Relaxed crystal structures

LaCu3 (Cmcm), relaxed in r2SCAN:
{"group": "Cmcm", "cell": {"a": 4.106, "b": 9.986, "c": 6.91}, "sites": [["La", "4c", 0, 0.0672, 0.25], ["Cu", "4c", 0, 0.7845, 0.25], ["Cu", "8f", 0, 0.343, 0.0635]]}

ThCu3 (P63/mmc), relaxed in r2SCAN:
{"group": "P6_3/mmc", "cell": {"a": 6.263, "c": 4.2}, "sites": [["Th", "2c", "1/3", "2/3", 0.25], ["Cu", "6h", 0.8679, 0.7358, 0.25]]}

LaCu3 (P63/mmc), relaxed in r2SCAN:
{"group": "P6_3/mmc", "cell": {"a": 6.375, "c": 4.275}, "sites": [["La", "2c", "1/3", "2/3", 0.25], ["Cu", "6h", 0.8721, 0.7442, 0.25]]}
